Relaxed structures from a DFT study of an N vacancy near the interface of pseudomorphic Al0.25Ga0.75N on GaN(0001)

They can include metastable forms and reference structures, such as a clean host or a free molecule. Learned potentials proposed many of the starting structures, and made any amorphous part.

A periodic cell (Al20Ga140N159, charge -3), relaxed in r2SCAN:
319
Lattice="12.7344 0 0 0 11.0283 0 0 0 25.7721" pbc="T T T"
N 3.196 1.829 0.647
N 0.012 1.831 0.708
N 6.375 1.832 0.699
N 9.56 1.828 0.657
N 1.6 4.585 0.704
N 4.787 4.583 0.693
N 7.962 4.582 0.699
N 11.153 4.584 0.709
N 0.009 7.343 0.662
N 3.193 7.346 0.703
N 6.375 7.341 0.661
N 9.559 7.339 0.713
N 1.603 10.1 0.705
N 4.781 10.105 0.699
N 7.97 10.098 0.701
N 11.153 10.098 0.716
Ga 1.609 0.914 1.33
Ga 4.779 0.915 1.329
Ga 7.972 0.912 1.326
Ga 11.146 0.914 1.334
Ga 0.009 3.667 1.346
Ga 3.194 3.66 1.325
Ga 6.374 3.666 1.342
Ga 9.556 3.66 1.329
Ga 1.596 6.428 1.332
Ga 4.788 6.425 1.329
Ga 7.96 6.423 1.333
Ga 11.157 6.426 1.337
Ga 0.011 9.175 1.337
Ga 3.194 9.184 1.342
Ga 6.375 9.177 1.325
Ga 9.557 9.18 1.343
N 1.598 0.916 3.285
N 4.777 0.917 3.284
N 7.964 0.916 3.283
N 11.145 0.917 3.288
N 0.004 3.672 3.296
N 3.188 3.669 3.282
N 6.37 3.672 3.292
N 9.553 3.67 3.286
N 1.594 6.43 3.287
N 4.78 6.429 3.284
N 7.96 6.429 3.287
N 11.149 6.43 3.291
N 0.005 9.183 3.291
N 3.188 9.186 3.293
N 6.37 9.184 3.283
N 9.554 9.185 3.295
Ga 0.003 1.833 3.929
Ga 3.187 1.835 3.931
Ga 6.37 1.833 3.926
Ga 9.553 1.834 3.931
Ga 1.596 4.592 3.928
Ga 4.777 4.591 3.927
Ga 7.962 4.591 3.928
Ga 11.144 4.591 3.929
Ga 0.003 7.348 3.935
Ga 3.187 7.348 3.927
Ga 6.369 7.349 3.928
Ga 9.553 7.347 3.929
Ga 1.595 10.106 3.929
Ga 4.78 10.106 3.926
Ga 7.96 10.106 3.926
Ga 11.146 10.106 3.929
N 3.179 1.84 5.884
N 6.363 1.839 5.882
N 9.547 1.839 5.885
N 12.73 1.839 5.884
N 1.588 4.597 5.883
N 4.771 4.597 5.881
N 7.956 4.597 5.883
N 11.138 4.597 5.884
N 3.179 7.353 5.882
N 6.364 7.354 5.882
N 9.547 7.353 5.884
N 12.73 7.353 5.888
N 1.587 10.111 5.884
N 4.772 10.111 5.881
N 7.955 10.111 5.881
N 11.139 10.111 5.884
Ga 1.586 0.92 6.524
Ga 4.771 0.92 6.522
Ga 7.954 0.92 6.523
Ga 11.138 0.92 6.525
Ga 3.179 3.679 6.522
Ga 6.363 3.678 6.523
Ga 9.547 3.678 6.524
Ga 12.73 3.678 6.525
Ga 1.588 6.435 6.525
Ga 4.772 6.436 6.522
Ga 7.955 6.436 6.524
Ga 11.137 6.434 6.527
Ga 3.179 9.192 6.523
Ga 6.364 9.193 6.522
Ga 9.547 9.192 6.525
Ga 12.73 9.193 6.527
N 1.58 0.925 8.479
N 4.766 0.924 8.477
N 7.95 0.925 8.478
N 11.133 0.924 8.481
N 3.174 3.684 8.476
N 6.359 3.684 8.48
N 9.543 3.682 8.478
N 12.724 3.682 8.483
N 1.583 6.439 8.48
N 4.768 6.443 8.477
N 7.953 6.442 8.479
N 11.133 6.439 8.483
N 3.175 9.196 8.48
N 6.361 9.197 8.476
N 9.543 9.197 8.483
N 12.724 9.197 8.482
Ga 3.171 1.845 9.111
Ga 6.357 1.844 9.115
Ga 9.541 1.845 9.117
Ga 12.722 1.843 9.122
Ga 1.582 4.603 9.119
Ga 4.763 4.606 9.113
Ga 7.954 4.604 9.116
Ga 11.131 4.602 9.123
Ga 3.175 7.358 9.119
Ga 6.36 7.361 9.118
Ga 9.542 7.36 9.125
Ga 12.725 7.359 9.12
Ga 1.581 10.116 9.119
Ga 4.769 10.114 9.116
Ga 7.949 10.117 9.119
Ga 11.133 10.117 9.126
N 6.348 1.849 11.071
N 9.533 1.849 11.07
N 12.712 1.845 11.08
N 3.16 1.851 11.062
N 1.575 4.608 11.076
N 4.753 4.615 11.068
N 7.953 4.612 11.072
N 11.122 4.606 11.081
N 3.168 7.361 11.076
N 6.355 7.368 11.072
N 9.537 7.366 11.084
N 12.718 7.362 11.075
N 1.573 10.12 11.076
N 4.765 10.116 11.071
N 7.942 10.124 11.075
N 11.127 10.123 11.085
Ga 1.573 0.931 11.713
Ga 4.749 0.928 11.698
Ga 7.942 0.932 11.715
Ga 11.117 0.932 11.728
Ga 3.167 3.687 11.708
Ga 6.351 3.698 11.685
Ga 9.534 3.681 11.723
Ga 12.716 3.687 11.708
Ga 1.575 6.446 11.717
Ga 7.943 6.448 11.719
Ga 11.128 6.444 11.722
Ga 4.765 6.453 11.715
Ga 3.17 9.202 11.704
Ga 6.358 9.204 11.725
Ga 9.53 9.206 11.72
Ga 12.718 9.199 11.72
N 4.703 0.943 13.647
N 6.347 3.717 13.621
N 1.593 0.949 13.672
N 7.957 0.961 13.668
N 11.076 0.952 13.692
N 9.529 3.643 13.687
N 3.164 3.658 13.668
N 12.711 3.689 13.656
N 1.545 6.465 13.678
N 4.796 6.482 13.675
N 7.912 6.471 13.679
N 11.155 6.46 13.683
N 3.168 9.206 13.651
N 6.364 9.181 13.688
N 9.523 9.215 13.671
N 12.717 9.164 13.681
Ga 6.319 1.872 14.238
Al 9.504 1.842 14.313
Ga 12.706 1.849 14.295
Al 3.156 1.853 14.267
Ga 1.57 4.607 14.291
Ga 4.756 4.622 14.279
Ga 7.941 4.612 14.29
Ga 11.117 4.601 14.305
Ga 3.168 7.371 14.293
Al 6.359 7.381 14.293
Ga 9.533 7.372 14.3
Al 12.716 7.361 14.285
Ga 1.576 10.122 14.294
Ga 4.764 10.124 14.293
Ga 11.123 10.12 14.303
Ga 7.941 10.157 14.343
N 6.244 1.959 16.139
N 9.485 1.826 16.215
N 3.135 1.86 16.155
N 12.701 1.88 16.248
N 1.534 4.589 16.247
N 4.767 4.631 16.231
N 7.913 4.594 16.243
N 3.167 7.411 16.248
N 6.367 7.391 16.187
N 9.538 7.404 16.248
N 12.718 7.355 16.178
N 4.741 10.106 16.245
N 11.143 4.574 16.263
N 1.613 10.102 16.25
N 11.105 10.097 16.253
N 7.984 10.176 16.309
Ga 1.571 0.934 16.85
Ga 4.728 0.947 16.818
Ga 3.166 3.688 16.84
Al 6.324 3.724 16.813
Al 12.712 3.679 16.85
Al 3.184 9.21 16.849
Ga 11.1 0.924 16.858
Ga 9.517 3.649 16.879
Ga 1.577 6.448 16.851
Ga 11.129 6.438 16.861
Ga 4.776 6.479 16.855
Ga 7.946 6.451 16.858
Ga 6.388 9.232 16.901
Al 9.54 9.21 16.874
Ga 12.726 9.188 16.858
Ga 7.795 1.054 17
N 0.004 3.66 18.739
N 6.329 3.752 18.699
N 9.64 9.094 18.739
N 3.214 9.203 18.738
N 1.64 0.938 18.805
N 4.723 0.945 18.773
N 11.165 0.907 18.807
N 9.521 3.524 18.836
N 3.181 3.652 18.798
N 7.942 6.436 18.814
N 11.192 6.391 18.816
N 1.574 6.45 18.808
N 4.827 6.501 18.81
N 0.036 9.13 18.813
N 6.468 9.224 18.848
Ga 6.457 1.832 19.163
Ga 0.02 1.833 19.411
Al 3.199 1.847 19.395
Ga 11.129 4.527 19.413
Ga 1.584 4.59 19.406
Ga 4.775 4.627 19.399
Ga 7.947 4.563 19.397
Al 0.007 7.328 19.408
Ga 9.573 7.317 19.421
Ga 3.197 7.377 19.408
Al 6.411 7.4 19.41
Ga 1.624 10.104 19.405
Ga 4.828 10.122 19.398
Ga 11.163 10.073 19.414
Al 9.542 1.643 19.462
Ga 8.215 10.286 19.481
N 6.425 1.847 21.241
N 3.205 1.832 21.285
N 9.581 1.826 21.342
N 0.014 7.335 21.298
N 6.381 7.335 21.298
N 0.021 1.859 21.372
N 1.568 4.565 21.366
N 4.819 4.564 21.356
N 7.942 4.562 21.358
N 11.189 4.552 21.37
N 3.197 7.383 21.368
N 9.573 7.358 21.382
N 1.644 10.08 21.365
N 4.763 10.079 21.36
N 11.131 10.066 21.381
N 8.017 10.026 21.469
Ga 4.82 0.922 21.911
Ga 7.984 0.883 21.95
Al 6.388 3.637 21.914
Ga 1.625 0.912 21.964
Ga 11.161 0.898 21.983
Al 0.013 3.658 21.971
Ga 3.198 3.658 21.958
Ga 9.561 3.653 21.97
Ga 1.601 6.426 21.967
Ga 4.8 6.424 21.961
Ga 7.964 6.419 21.967
Ga 11.167 6.411 21.971
Ga 0.022 9.167 21.97
Al 3.207 9.186 21.963
Ga 6.385 9.162 21.972
Al 9.577 9.153 22.001
N 6.379 3.651 23.823
N 1.645 0.927 23.921
N 4.763 0.934 23.889
N 8.005 0.928 23.922
N 11.127 0.922 23.937
N 3.195 3.624 23.915
N 9.563 3.626 23.93
N 0.014 3.662 23.863
N 1.571 6.441 23.924
N 4.823 6.438 23.92
N 7.934 6.438 23.927
N 11.196 6.435 23.929
N 0.021 9.134 23.928
N 6.37 9.131 23.938
N 3.199 9.18 23.857
N 9.581 9.165 23.89
Ga 0.018 1.829 24.529
Al 3.206 1.825 24.518
Ga 6.383 1.828 24.516
Al 9.561 1.824 24.529
Ga 1.602 4.581 24.524
Ga 4.797 4.575 24.509
Ga 7.959 4.574 24.515
Ga 11.158 4.577 24.53
Al 0.015 7.338 24.537
Ga 3.2 7.346 24.522
Al 6.377 7.338 24.537
Ga 9.565 7.333 24.536
Ga 1.613 10.095 24.526
Ga 4.787 10.104 24.515
Ga 7.976 10.091 24.512
Ga 11.16 10.09 24.539

A periodic cell (Al20Ga140N159, charge -2, net moment 1 μB), relaxed in r2SCAN:
319
Lattice="12.7344 0 0 0 11.0283 0 0 0 25.7721" pbc="T T T"
N 3.176 1.853 0.668
N 6.362 1.855 0.704
N 9.546 1.853 0.66
N 12.729 1.853 0.711
N 1.584 4.608 0.71
N 4.769 4.612 0.716
N 7.954 4.612 0.717
N 11.141 4.609 0.71
N 3.178 7.368 0.708
N 6.363 7.37 0.654
N 9.547 7.372 0.698
N 12.73 7.366 0.66
N 1.589 10.122 0.706
N 4.771 10.118 0.704
N 7.957 10.121 0.702
N 11.134 10.119 0.7
Ga 1.591 0.934 1.335
Ga 4.767 0.934 1.327
Ga 7.958 0.936 1.326
Ga 11.131 0.933 1.329
Ga 3.177 3.684 1.337
Ga 6.362 3.689 1.342
Ga 9.547 3.683 1.333
Ga 12.729 3.689 1.347
Ga 1.582 6.449 1.334
Ga 4.777 6.454 1.333
Ga 7.95 6.455 1.33
Ga 11.142 6.452 1.33
Ga 3.18 9.204 1.342
Ga 6.364 9.198 1.331
Ga 9.545 9.204 1.342
Ga 12.729 9.198 1.329
N 1.59 0.925 3.29
N 4.77 0.925 3.286
N 7.958 0.926 3.285
N 11.138 0.925 3.286
N 3.18 3.68 3.292
N 6.364 3.682 3.296
N 9.549 3.679 3.289
N 12.731 3.682 3.298
N 1.587 6.44 3.29
N 4.775 6.442 3.289
N 7.954 6.442 3.287
N 11.141 6.441 3.287
N 3.18 9.197 3.295
N 6.365 9.194 3.288
N 9.548 9.196 3.294
N 12.731 9.194 3.286
Ga 3.181 1.843 3.931
Ga 6.364 1.842 3.925
Ga 9.547 1.842 3.929
Ga 12.731 1.842 3.928
Ga 1.589 4.601 3.931
Ga 4.772 4.601 3.928
Ga 7.957 4.601 3.925
Ga 11.139 4.601 3.928
Ga 3.181 7.357 3.928
Ga 6.365 7.358 3.932
Ga 9.548 7.357 3.928
Ga 12.731 7.358 3.931
Ga 1.588 10.114 3.928
Ga 4.773 10.116 3.926
Ga 7.955 10.116 3.926
Ga 11.141 10.115 3.927
N 3.181 1.836 5.886
N 6.365 1.836 5.881
N 9.549 1.836 5.884
N 12.733 1.836 5.884
N 1.59 4.593 5.886
N 4.773 4.593 5.883
N 7.957 4.593 5.881
N 11.141 4.593 5.883
N 3.181 7.35 5.883
N 6.365 7.35 5.885
N 9.549 7.349 5.883
N 12.733 7.35 5.885
N 1.589 10.108 5.883
N 4.773 10.108 5.882
N 7.957 10.107 5.882
N 11.142 10.108 5.882
Ga 1.59 0.916 6.525
Ga 4.774 0.917 6.522
Ga 7.957 0.916 6.522
Ga 11.141 0.917 6.522
Ga 3.182 3.673 6.525
Ga 6.366 3.673 6.522
Ga 9.549 3.674 6.523
Ga 12.732 3.673 6.525
Ga 1.59 6.43 6.524
Ga 4.772 6.429 6.523
Ga 7.958 6.428 6.521
Ga 11.141 6.429 6.523
Ga -0.001 9.188 6.523
Ga 3.182 9.188 6.523
Ga 6.365 9.188 6.522
Ga 9.549 9.188 6.521
N 1.592 0.91 8.48
N 4.775 0.91 8.476
N 7.959 0.909 8.476
N 11.144 0.91 8.476
N 0.001 3.665 8.483
N 3.184 3.665 8.481
N 6.367 3.665 8.479
N 9.551 3.666 8.477
N 1.592 6.422 8.479
N 4.773 6.42 8.477
N 7.959 6.419 8.475
N 11.145 6.42 8.476
N 0.002 9.18 8.477
N 3.183 9.18 8.479
N 6.366 9.18 8.476
N 9.553 9.179 8.478
Ga 0.001 1.826 9.122
Ga 3.185 1.827 9.12
Ga 6.367 1.826 9.118
Ga 9.551 1.827 9.115
Ga 1.593 4.585 9.121
Ga 4.776 4.582 9.121
Ga 7.96 4.581 9.121
Ga 11.141 4.582 9.121
Ga 0.001 7.342 9.115
Ga 3.184 7.341 9.118
Ga 6.367 7.338 9.109
Ga 9.552 7.337 9.111
Ga 1.591 10.1 9.12
Ga 4.775 10.102 9.116
Ga 7.958 10.098 9.114
Ga 11.146 10.101 9.114
N 0.001 1.817 11.079
N 3.187 1.82 11.074
N 6.369 1.816 11.071
N 9.552 1.819 11.066
N 1.595 4.579 11.077
N 4.776 4.574 11.078
N 7.962 4.572 11.077
N 11.14 4.574 11.077
N 0.002 7.336 11.068
N 3.185 7.334 11.073
N 6.367 7.327 11.058
N 9.553 7.324 11.063
N 1.591 10.096 11.076
N 4.775 10.099 11.069
N 7.958 10.089 11.067
N 11.151 10.098 11.067
Ga 1.596 0.904 11.723
Ga 4.78 0.905 11.726
Ga 7.961 0.9 11.713
Ga 11.139 0.904 11.722
Ga 6.369 3.649 11.716
Ga 9.551 3.649 11.724
Ga 0.002 3.657 11.709
Ga 3.185 3.655 11.721
Ga 1.592 6.418 11.716
Ga 4.777 6.413 11.712
Ga 7.958 6.412 11.707
Ga 11.147 6.412 11.712
Ga 0.002 9.172 11.714
Ga 3.185 9.175 11.705
Ga 6.36 9.165 11.697
Ga 9.56 9.166 11.682
N 6.349 9.117 13.643
N 9.574 9.152 13.617
N 1.629 0.92 13.685
N 4.759 0.921 13.687
N 7.995 0.897 13.664
N 11.107 0.919 13.683
N 3.184 3.615 13.679
N 6.372 3.636 13.665
N 9.55 3.603 13.686
N 0.004 3.651 13.655
N 1.564 6.43 13.676
N 4.804 6.42 13.668
N 7.929 6.423 13.663
N 11.182 6.421 13.668
N 0.006 9.134 13.672
N 3.186 9.171 13.65
Ga 7.962 10.051 14.235
Al 3.196 1.815 14.297
Ga 6.397 1.796 14.341
Al 9.534 1.797 14.309
Ga 12.733 1.815 14.306
Ga 1.595 4.573 14.297
Ga 4.78 4.565 14.296
Ga 7.959 4.568 14.297
Ga 11.144 4.565 14.294
Al 0.003 7.331 14.278
Ga 3.189 7.333 14.293
Al 6.365 7.322 14.267
Ga 9.556 7.322 14.278
Ga 1.597 10.09 14.296
Ga 4.78 10.092 14.293
Ga 11.145 10.088 14.287
N 7.998 9.943 16.135
N 3.204 1.817 16.191
N 9.514 1.788 16.21
N 4.809 4.546 16.244
N 11.174 4.543 16.245
N 7.929 4.555 16.244
N 0.003 7.337 16.171
N 6.358 7.303 16.155
N 9.567 7.333 16.227
N 3.188 7.377 16.248
N 1.627 10.079 16.249
N 4.75 10.082 16.244
N 11.116 10.075 16.239
N 6.432 1.818 16.306
N 12.729 1.85 16.264
N 1.562 4.561 16.253
Ga 7.954 6.413 16.845
Ga 6.363 9.138 16.818
Al 9.567 9.134 16.812
Al 3.193 9.186 16.85
Ga 1.607 0.912 16.863
Ga 4.814 0.915 16.903
Ga 11.11 0.907 16.878
Al 6.378 3.647 16.871
Ga 9.54 3.636 16.855
Al 0 3.656 16.853
Ga 3.189 3.652 16.861
Ga 1.59 6.427 16.853
Ga 4.781 6.408 16.855
Ga 11.157 6.405 16.851
Ga 0.002 9.174 16.851
Ga 7.996 0.708 16.992
N 0 3.677 18.742
N 6.329 3.784 18.736
N 9.599 9.136 18.699
N 3.191 9.222 18.739
N 1.629 0.958 18.818
N 4.837 0.988 18.849
N 11.014 0.973 18.835
N 3.177 3.65 18.816
N 9.555 3.697 18.803
N 1.56 6.465 18.81
N 4.793 6.481 18.808
N 7.928 6.473 18.799
N 11.194 6.452 18.805
N 6.354 9.141 18.773
N 0.003 9.175 18.807
Ga 7.99 10.195 19.161
Al 3.23 1.85 19.416
Ga 12.701 1.849 19.413
Ga 1.583 4.598 19.413
Ga 4.762 4.624 19.421
Ga 7.937 4.619 19.41
Ga 11.156 4.604 19.412
Al 0.001 7.371 19.405
Ga 3.183 7.39 19.406
Al 6.367 7.368 19.399
Ga 9.557 7.352 19.402
Ga 1.603 10.126 19.41
Ga 4.801 10.15 19.401
Ga 11.115 10.123 19.396
Al 9.39 1.929 19.465
Ga 6.644 1.964 19.491
N 7.995 10.159 21.241
N 3.171 1.861 21.305
N 9.559 1.869 21.344
N 6.365 7.381 21.29
N 12.731 7.373 21.295
N 12.728 1.895 21.37
N 1.55 4.595 21.372
N 4.792 4.615 21.383
N 7.915 4.605 21.379
N 11.17 4.6 21.374
N 3.175 7.417 21.367
N 9.546 7.414 21.361
N 1.621 10.111 21.37
N 4.738 10.116 21.364
N 11.11 10.112 21.357
N 6.32 1.931 21.476
Ga 7.94 0.961 21.95
Ga 6.388 9.233 21.912
Al 9.528 9.234 21.916
Ga 1.592 0.945 21.965
Ga 4.755 0.95 21.976
Ga 11.132 0.942 21.97
Ga 3.179 3.689 21.975
Al 6.348 3.719 22.004
Ga 9.54 3.702 21.983
Al 12.726 3.695 21.972
Ga 1.581 6.457 21.966
Ga 4.777 6.474 21.969
Ga 7.947 6.465 21.965
Ga 11.143 6.463 21.966
Al 3.185 9.215 21.966
Ga 12.728 9.204 21.962
N 9.536 9.218 23.827
N 1.619 0.959 23.927
N 4.723 0.953 23.943
N 7.988 0.957 23.925
N 11.105 0.956 23.931
N 3.177 3.655 23.934
N 6.36 3.717 23.894
N 9.544 3.661 23.939
N 12.727 3.694 23.866
N 1.551 6.471 23.926
N 4.804 6.482 23.928
N 7.92 6.479 23.925
N 11.172 6.476 23.925
N 3.178 9.21 23.861
N 6.372 9.177 23.893
N 12.728 9.168 23.922
Al 3.175 1.855 24.542
Ga 6.358 1.864 24.513
Al 9.543 1.855 24.529
Ga 12.728 1.859 24.529
Ga 1.581 4.611 24.529
Ga 4.769 4.622 24.537
Ga 7.951 4.623 24.538
Ga 11.141 4.615 24.53
Ga 3.177 7.379 24.526
Al 6.364 7.383 24.523
Ga 9.544 7.388 24.512
Al 12.729 7.371 24.533
Ga 1.59 10.126 24.523
Ga 4.772 10.123 24.517
Ga 7.957 10.131 24.517
Ga 11.127 10.123 24.514

A periodic cell (Al20Ga140N159, charge -2, net moment 1 μB), relaxed in r2SCAN:
319
Lattice="12.7344 0 0 0 11.0283 0 0 0 25.7721" pbc="T T T"
N 3.171 1.836 0.666
N 6.357 1.837 0.707
N 9.543 1.834 0.659
N 12.723 1.836 0.703
N 1.58 4.591 0.708
N 4.766 4.592 0.713
N 7.951 4.59 0.708
N 11.135 4.589 0.703
N 6.359 7.346 0.668
N 9.544 7.348 0.71
N 12.726 7.349 0.661
N 3.174 7.351 0.71
N 1.585 10.105 0.708
N 4.764 10.104 0.716
N 7.953 10.103 0.707
N 11.134 10.106 0.706
Ga 1.586 0.919 1.332
Ga 4.761 0.92 1.332
Ga 7.954 0.918 1.328
Ga 11.128 0.919 1.331
Ga 3.173 3.668 1.335
Ga 6.359 3.672 1.343
Ga 9.543 3.665 1.332
Ga 12.724 3.672 1.342
Ga 1.578 6.433 1.333
Ga 4.772 6.433 1.336
Ga 7.947 6.431 1.334
Ga 11.14 6.43 1.331
Ga 3.174 9.187 1.348
Ga 6.36 9.181 1.333
Ga 9.543 9.187 1.341
Ga 12.726 9.181 1.332
N 1.588 0.918 3.289
N 4.768 0.919 3.289
N 7.956 0.919 3.286
N 11.136 0.918 3.288
N 3.178 3.673 3.29
N 6.362 3.675 3.296
N 9.546 3.672 3.288
N 12.73 3.674 3.294
N 1.585 6.433 3.289
N 4.772 6.433 3.292
N 7.953 6.432 3.29
N 11.141 6.431 3.288
N 3.178 9.188 3.299
N 6.363 9.186 3.29
N 9.547 9.188 3.295
N 12.73 9.186 3.288
Ga 3.179 1.837 3.932
Ga 6.363 1.836 3.926
Ga 9.546 1.836 3.93
Ga 12.73 1.836 3.928
Ga 1.588 4.594 3.928
Ga 4.77 4.594 3.928
Ga 7.955 4.594 3.928
Ga 11.138 4.594 3.927
Ga 3.179 7.35 3.93
Ga 9.547 7.35 3.926
Ga 6.363 7.351 3.932
Ga 12.73 7.351 3.931
Ga 1.586 10.108 3.929
Ga 4.772 10.109 3.928
Ga 7.954 10.108 3.926
Ga 11.139 10.108 3.927
N -0.001 1.838 5.883
N 3.182 1.839 5.885
N 6.366 1.838 5.882
N 9.55 1.839 5.884
N 1.591 4.596 5.883
N 4.773 4.596 5.884
N 7.958 4.596 5.883
N 11.141 4.596 5.882
N -0.001 7.353 5.885
N 3.182 7.353 5.885
N 6.365 7.353 5.886
N 9.55 7.352 5.881
N 1.591 10.11 5.884
N 4.774 10.11 5.883
N 7.957 10.11 5.882
N 11.142 10.11 5.882
Ga 1.591 0.919 6.523
Ga 4.775 0.919 6.522
Ga 7.957 0.919 6.521
Ga 11.142 0.919 6.521
Ga -0.001 3.677 6.522
Ga 3.183 3.677 6.524
Ga 6.366 3.677 6.522
Ga 9.55 3.678 6.521
Ga 1.591 6.434 6.524
Ga 4.774 6.434 6.524
Ga 7.958 6.434 6.522
Ga 11.141 6.434 6.522
Ga 0 9.191 6.522
Ga 3.183 9.191 6.524
Ga 6.366 9.192 6.522
Ga 9.55 9.191 6.521
N 1.597 0.921 8.477
N 4.779 0.921 8.476
N 7.962 0.921 8.475
N 11.147 0.921 8.475
N 0.004 3.679 8.478
N 3.187 3.679 8.478
N 6.369 3.679 8.477
N 9.554 3.68 8.475
N 1.596 6.436 8.478
N 4.778 6.436 8.479
N 7.962 6.437 8.475
N 11.146 6.437 8.476
N 0.005 9.193 8.476
N 3.187 9.193 8.481
N 6.37 9.193 8.476
N 9.554 9.192 8.476
Ga 0.005 1.84 9.114
Ga 3.188 1.841 9.117
Ga 6.37 1.84 9.116
Ga 9.555 1.841 9.111
Ga 1.597 4.598 9.119
Ga 4.778 4.599 9.119
Ga 7.962 4.6 9.114
Ga 11.146 4.6 9.114
Ga 0.004 7.355 9.115
Ga 3.187 7.354 9.12
Ga 6.37 7.356 9.116
Ga 9.554 7.354 9.117
Ga 1.595 10.113 9.119
Ga 4.78 10.113 9.119
Ga 7.961 10.112 9.115
Ga 11.147 10.111 9.114
N 0.011 1.841 11.068
N 3.192 1.843 11.069
N 6.373 1.841 11.068
N 9.559 1.844 11.061
N 1.601 4.601 11.074
N 4.779 4.602 11.075
N 7.964 4.604 11.067
N 11.149 4.604 11.067
N 0.007 7.357 11.067
N 3.19 7.355 11.076
N 6.372 7.359 11.068
N 9.556 7.354 11.072
N 1.597 10.115 11.074
N 4.785 10.116 11.074
N 7.962 10.114 11.068
N 11.152 10.111 11.067
Ga 1.603 0.925 11.716
Ga 4.784 0.925 11.719
Ga 7.967 0.924 11.707
Ga 11.152 0.922 11.701
Ga 0.006 3.681 11.701
Ga 3.191 3.678 11.717
Ga 6.374 3.679 11.704
Ga 9.556 3.684 11.701
Ga 1.597 6.439 11.716
Ga 4.785 6.44 11.718
Ga 7.962 6.44 11.714
Ga 11.15 6.44 11.713
Ga 0.007 9.193 11.714
Ga 3.192 9.196 11.707
Ga 6.375 9.195 11.719
Ga 9.555 9.196 11.703
N 0.009 3.682 13.647
N 6.377 3.679 13.648
N 9.558 9.199 13.647
N 1.638 0.943 13.674
N 4.76 0.944 13.676
N 8.005 0.946 13.657
N 11.132 0.937 13.652
N 3.193 3.645 13.675
N 9.559 3.657 13.651
N 1.57 6.457 13.675
N 4.817 6.459 13.676
N 7.934 6.46 13.671
N 11.182 6.459 13.671
N 0.012 9.159 13.672
N 3.195 9.197 13.653
N 6.379 9.165 13.676
Al 9.571 1.85 14.243
Ga 0.01 1.842 14.289
Al 3.201 1.843 14.285
Ga 6.392 1.84 14.308
Ga 1.6 4.599 14.293
Ga 4.788 4.6 14.295
Ga 7.966 4.601 14.289
Ga 11.149 4.601 14.289
Al 0.008 7.358 14.28
Ga 3.194 7.359 14.296
Al 6.378 7.365 14.285
Ga 9.557 7.362 14.292
Ga 1.603 10.115 14.294
Ga 4.789 10.118 14.301
Ga 7.972 10.13 14.307
Ga 11.15 10.115 14.288
N 9.62 1.877 16.101
N 3.204 1.843 16.177
N 0.022 1.877 16.242
N 1.569 4.583 16.247
N 4.814 4.587 16.246
N 7.934 4.585 16.24
N 11.186 4.59 16.241
N 0.008 7.359 16.172
N 3.191 7.397 16.25
N 6.377 7.367 16.177
N 9.558 7.393 16.243
N 1.634 10.097 16.249
N 11.122 10.095 16.24
N 6.398 1.877 16.253
N 4.758 10.1 16.253
N 8.006 10.117 16.252
Ga 11.143 0.932 16.839
Al 0.005 3.679 16.842
Ga 9.559 3.669 16.839
Ga 1.615 0.93 16.854
Ga 4.805 0.935 16.867
Ga 3.195 3.675 16.854
Al 6.377 3.676 16.858
Ga 1.593 6.443 16.852
Ga 4.794 6.447 16.857
Ga 7.96 6.441 16.854
Ga 11.153 6.442 16.853
Ga 0.006 9.191 16.853
Al 3.199 9.201 16.853
Ga 6.395 9.208 16.867
Al 9.554 9.2 16.857
Ga 8.061 0.977 16.972
N 6.332 3.719 18.738
N 12.731 3.67 18.732
N 9.575 9.14 18.737
N 3.194 9.204 18.743
N 1.627 0.944 18.81
N 11.089 0.933 18.794
N 4.765 0.955 18.819
N 3.176 3.645 18.811
N 9.532 3.614 18.794
N 7.926 6.448 18.81
N 11.181 6.428 18.809
N 1.56 6.455 18.809
N 4.807 6.477 18.812
N 0.006 9.15 18.808
N 6.395 9.174 18.819
Al 9.407 1.751 19.322
Al 3.197 1.843 19.411
Ga 6.476 1.837 19.425
Ga 12.713 1.838 19.401
Ga 1.577 4.59 19.408
Ga 4.77 4.609 19.415
Ga 7.937 4.577 19.401
Ga 11.131 4.562 19.402
Ga 9.552 7.341 19.413
Al 12.729 7.347 19.407
Ga 3.184 7.373 19.41
Al 6.379 7.371 19.411
Ga 1.601 10.11 19.408
Ga 4.797 10.124 19.414
Ga 11.121 10.1 19.399
Ga 8.017 10.21 19.422
N 3.163 1.836 21.301
N 9.505 1.812 21.25
N 6.356 7.344 21.302
N 12.724 7.344 21.297
N 6.326 1.885 21.43
N 12.712 1.868 21.362
N 1.543 4.571 21.368
N 4.788 4.582 21.376
N 7.908 4.57 21.367
N 11.158 4.558 21.363
N 3.171 7.391 21.371
N 9.546 7.373 21.374
N 1.614 10.087 21.369
N 4.732 10.087 21.376
N 7.981 10.054 21.427
N 11.098 10.077 21.364
Ga 11.099 0.915 21.939
Ga 9.525 3.641 21.941
Ga 1.579 0.92 21.964
Ga 4.748 0.92 21.978
Ga 7.93 0.904 21.959
Ga 3.17 3.665 21.97
Al 6.346 3.678 21.981
Al 12.717 3.666 21.964
Ga 1.575 6.433 21.967
Ga 4.77 6.438 21.971
Ga 7.943 6.428 21.968
Ga 11.139 6.419 21.965
Al 3.174 9.19 21.971
Ga 6.356 9.172 21.978
Al 9.543 9.173 21.979
Ga 12.722 9.178 21.964
N 1.611 0.935 23.925
N 4.719 0.931 23.942
N 7.98 0.933 23.932
N 11.089 0.934 23.91
N 3.17 3.631 23.93
N 9.537 3.624 23.911
N 6.353 3.682 23.876
N 12.723 3.669 23.859
N 1.547 6.448 23.926
N 7.914 6.449 23.93
N 11.17 6.442 23.925
N 4.798 6.452 23.931
N 6.349 9.141 23.941
N 12.725 9.144 23.924
N 3.171 9.186 23.865
N 9.549 9.178 23.874
Al 3.168 1.833 24.539
Ga 6.353 1.838 24.52
Al 9.535 1.83 24.53
Ga 12.716 1.835 24.518
Ga 1.575 4.587 24.526
Ga 4.765 4.592 24.532
Ga 7.947 4.587 24.525
Ga 11.131 4.581 24.518
Al 6.357 7.346 24.541
Ga 9.543 7.347 24.529
Al 12.724 7.346 24.534
Ga 3.172 7.354 24.528
Ga 1.584 10.103 24.525
Ga 4.759 10.101 24.534
Ga 7.953 10.1 24.519
Ga 11.13 10.104 24.523
